Relaxed structures from a DFT study of Mo substituting for Si at the asymmetric 60° grain boundary (-9 3 4)/(-5 -1 20) in C11b MoSi2

They can include metastable forms and reference structures, such as a clean host or a free molecule. Learned potentials proposed many of the starting structures, and made any amorphous part.

A form of the boundary (Mo115Si182), relaxed in r2SCAN:
297
Lattice="10.1225 0 -0.0109 1.0175 11.9165 0.001 -4.4794 -1.8221 33.9028" pbc="T T T"
Si 9.12 3.295 0.05
Mo 7.094 9.9 0.163
Si 4.047 4.601 0.29
Si 2.022 11.171 0.389
Mo 9.115 5.874 0.5
Si 6.076 0.576 0.614
Si 4.048 7.139 0.72
Mo 1.012 1.844 0.83
Si 9.113 8.455 0.944
Si 6.078 3.126 1.054
Mo 4.048 9.725 1.151
Si 1.014 4.432 1.284
Si 9.118 11.004 1.381
Mo 6.08 5.699 1.491
Si 3.036 0.401 1.599
Si 1.006 6.97 1.729
Mo 8.106 1.678 1.825
Si 6.086 8.273 1.916
Si 3.033 2.948 2.065
Mo 1.009 9.556 2.162
Si 8.104 4.259 2.284
Si 6.077 10.836 2.355
Mo 3.028 5.527 2.492
Si -0.008 0.23 2.623
Si 8.099 6.807 2.722
Mo 5.062 1.51 2.803
Si 3.021 8.093 2.929
Si 0.015 2.792 3.047
Mo 8.097 9.397 3.164
Si 5.052 4.078 3.302
Si 3.025 10.66 3.346
Mo 10.114 5.364 3.506
Si 7.095 0.075 3.581
Si 5.067 6.601 3.72
Mo 2.018 1.323 3.805
Si 7.104 2.621 4.041
Si 10.089 7.95 3.967
Mo 5.056 9.193 4.079
Si 2.035 3.911 4.322
Si 10.109 10.512 4.414
Si 4.067 -0.085 4.538
Mo 7.103 5.19 4.482
Si 2.019 6.429 4.748
Mo 9.143 1.179 4.805
Si 7.107 7.76 4.964
Si 4.013 2.463 5.131
Mo 1.984 9.037 5.138
Si 9.092 3.696 5.311
Si 7.02 10.339 5.309
Mo 4.08 5.004 5.466
Si 1.01 -0.264 5.625
Mo 6.072 1.041 5.734
Si 9.108 6.304 5.74
Si 4.013 7.485 5.883
Si 1.088 2.283 6.029
Si 3.981 10.115 6.05
Mo 9.113 9.002 6.205
Si 6.075 3.558 6.269
Si 8.167 -0.285 6.545
Mo 0.959 4.856 6.502
Mo 3.13 0.753 6.735
Si 6.12 6.087 6.743
Si 0.997 7.412 6.919
Mo 5.969 8.683 6.996
Mo 8.122 4.586 7.443
Si 1.128 10.017 7.429
Mo 0.106 0.709 7.842
Mo 7.75 2.064 7.759
Mo 6.956 11.26 7.756
Mo 3.094 8.446 7.992
Si 4.999 1.895 8.069
Mo 2.488 2.97 8.144
Si 4.405 10.659 8.184
Si -0.077 3.222 8.321
Mo 2.536 5.86 8.467
Si 7.973 8.994 8.474
Mo 4.996 4.437 8.602
Si -0.161 5.797 8.774
Si 4.845 6.933 8.85
Mo 9.418 11.015 9.007
Mo 7.387 6.675 9.07
Mo 0.102 8.238 9.208
Mo 5.682 9.152 9.648
Mo 2.36 10.351 9.635
Mo 3.884 0.272 10.015
Si 1.421 0.965 9.977
Si -1.157 1.475 10.121
Si 7.269 11.306 10.177
Mo 6.379 2.063 10.273
Si 3.897 2.854 10.337
Si 1.364 3.571 10.407
Mo 8.91 4.136 10.557
Si 6.448 4.771 10.621
Si 3.844 5.389 10.808
Mo 1.339 6.004 10.967
Mo 8.55 9.13 11.016
Si 9.023 6.644 11.073
Si 6.411 7.34 11.277
Mo 3.839 8.006 11.311
Si 1.355 8.664 11.318
Si 3.791 10.587 11.713
Si 1.206 11.195 11.746
Mo 7.862 -0.082 11.98
Mo 6.252 9.958 11.958
Si 5.327 0.602 12.133
Si 2.803 1.242 12.167
Mo 0.301 1.893 12.218
Si 7.889 2.505 12.321
Si 5.37 3.168 12.475
Mo 2.843 3.802 12.609
Si 0.297 4.428 12.668
Si 7.884 5.067 12.826
Mo 5.362 5.721 12.936
Si 2.83 6.374 13.039
Si 0.302 7.038 13.16
Mo 7.874 7.648 13.34
Si 5.283 8.251 13.478
Si 2.793 8.954 13.504
Mo 0.271 9.575 13.584
Si 7.954 10.206 13.761
Mo 1.777 -0.387 13.951
Si -0.722 0.243 14.018
Si 5.288 10.915 13.971
Si 6.863 0.896 14.193
Mo 4.329 1.566 14.296
Si 1.801 2.179 14.363
Si -0.736 2.824 14.488
Mo 6.864 3.466 14.607
Si 4.336 4.102 14.706
Si 1.794 4.759 14.832
Mo -0.728 5.39 14.939
Si 6.862 6.026 15.05
Si 4.317 6.665 15.204
Mo 1.799 7.316 15.292
Si -0.719 7.962 15.383
Si 6.845 8.608 15.546
Mo 4.309 9.232 15.663
Si 1.784 9.884 15.695
Si -0.734 10.537 15.845
Mo 5.851 -0.734 15.979
Si 3.308 -0.088 16.058
Si 0.771 0.557 16.159
Mo -1.749 1.194 16.273
Si 5.852 1.837 16.385
Si 3.313 2.494 16.504
Mo 0.78 3.134 16.595
Si -1.743 3.763 16.705
Si 5.841 4.411 16.853
Mo 3.312 5.05 16.949
Si 0.783 5.689 17.045
Si 8.367 6.338 17.194
Mo 5.844 6.967 17.303
Si 3.311 7.606 17.394
Si 0.772 8.263 17.513
Mo 8.374 8.906 17.626
Si 5.853 9.543 17.739
Si 3.317 10.189 17.841
Mo 0.773 10.835 17.92
Si 7.359 -0.437 18.053
Si 4.84 0.216 18.203
Mo 2.315 0.868 18.235
Si -0.221 1.493 18.352
Si 7.343 2.138 18.515
Mo 4.826 2.785 18.606
Si 2.307 3.435 18.694
Si -0.238 4.074 18.848
Mo 7.353 4.711 18.959
Si 4.83 5.342 19.066
Si 2.288 5.999 19.193
Mo -0.24 6.634 19.291
Si 7.36 7.276 19.41
Si 4.823 7.922 19.536
Mo 2.295 8.534 19.602
Si -0.239 9.204 19.706
Si 1.336 -0.815 19.927
Si 7.346 9.857 19.88
Mo 4.847 10.487 19.947
Si -1.33 -0.106 20.137
Mo 6.353 0.525 20.315
Si 3.831 1.146 20.395
Si 1.341 1.849 20.42
Mo -1.25 2.453 20.559
Si 6.322 3.062 20.739
Si 3.794 3.726 20.859
Mo 1.262 4.38 20.962
Si -1.26 5.034 21.072
Si 6.327 5.672 21.23
Mo 3.781 6.299 21.29
Si 1.255 6.932 21.423
Si -1.265 7.595 21.577
Mo 6.323 8.208 21.68
Si 3.821 8.858 21.731
Si 1.297 9.498 21.765
Mo 0.372 0.142 21.94
Mo -1.238 10.183 21.918
Si 5.418 -1.095 22.153
Si 2.833 -0.487 22.185
Si 5.27 1.437 22.58
Mo 2.785 2.095 22.587
Si 0.213 2.76 22.621
Si -2.399 3.456 22.826
Mo -1.926 0.97 22.882
Mo 5.285 4.096 22.931
Si 2.78 4.712 23.091
Si 0.177 5.33 23.277
Mo -2.286 5.965 23.341
Si 5.26 6.529 23.491
Si 2.728 7.246 23.561
Mo 0.245 8.037 23.625
Si -0.645 -1.206 23.721
Si 7.781 8.625 23.777
Si 5.203 9.136 23.922
Mo 2.74 9.828 23.883
Mo 4.264 -0.25 24.263
Mo 0.942 0.948 24.251
Mo 6.522 1.862 24.69
Mo -0.763 3.425 24.829
Mo -2.794 -0.915 24.891
Si 1.779 3.168 25.048
Si 6.785 4.303 25.125
Mo 1.628 5.663 25.296
Si -1.348 1.106 25.424
Mo 4.088 4.24 25.431
Si 6.702 6.879 25.578
Si 2.219 -0.558 25.714
Mo 4.137 7.13 25.755
Si 1.625 8.206 25.829
Mo 3.53 1.655 25.906
Mo -0.332 -1.16 26.142
Mo -1.126 8.036 26.14
Mo 6.518 9.391 26.056
Si 5.497 0.083 26.469
Mo -1.498 5.514 26.456
Mo 0.656 1.417 26.902
Si 5.627 2.689 26.979
Si 0.504 4.014 27.156
Mo 3.494 9.347 27.164
Mo 5.665 5.245 27.396
Si -1.543 10.385 27.353
Si 0.549 6.543 27.629
Mo -2.488 1.098 27.694
Si 2.643 -0.015 27.849
Si 5.536 7.817 27.869
Si 2.612 2.616 28.015
Si -2.484 3.797 28.158
Mo 0.552 9.06 28.164
Si 5.614 10.364 28.274
Mo 2.544 5.096 28.432
Si -0.396 -0.238 28.59
Si -2.468 6.404 28.588
Mo 4.641 1.063 28.761
Si 2.611 7.637 28.767
Si -0.483 2.34 28.934
Mo -2.519 8.922 29.094
Si 4.605 3.672 29.15
Mo -0.479 4.91 29.416
Si 2.557 10.186 29.361
Si -3.485 -0.411 29.484
Si 4.589 6.189 29.576
Mo 1.568 0.908 29.82
Si -3.465 2.15 29.931
Si -0.48 7.479 29.857
Mo 4.606 8.777 30.093
Si 1.558 3.5 30.178
Si -0.471 10.025 30.317
Mo 6.633 4.736 30.381
Si 3.599 -0.56 30.552
Si 1.572 6.022 30.596
Mo -1.473 0.703 30.734
Si 6.609 7.309 30.851
Si 3.603 2.007 30.97
Mo 1.563 8.591 31.096
Si -1.474 3.293 31.176
Si 6.633 9.87 31.275
Mo 3.596 4.573 31.407
Si 0.547 -0.735 31.544
Si -1.48 5.841 31.615
Mo 5.616 0.544 31.737
Si 3.591 7.152 31.834
Si 0.538 1.827 31.982
Mo -1.482 8.422 32.073
Si 5.618 3.131 32.169
Si 3.588 9.699 32.299
Mo 0.544 4.401 32.407
Si -2.493 -0.903 32.517
Si 5.61 5.668 32.615
Mo 2.576 0.376 32.747
Si 0.547 6.974 32.844
Si -2.489 1.645 32.954
Mo 5.612 8.256 33.069
Si 2.576 2.961 33.179
Si 0.548 9.524 33.284
Mo -2.491 4.227 33.399
Si 4.602 -1.071 33.51
Si 2.577 5.5 33.608
Mo -0.47 0.201 33.735
Si -2.496 6.806 33.849
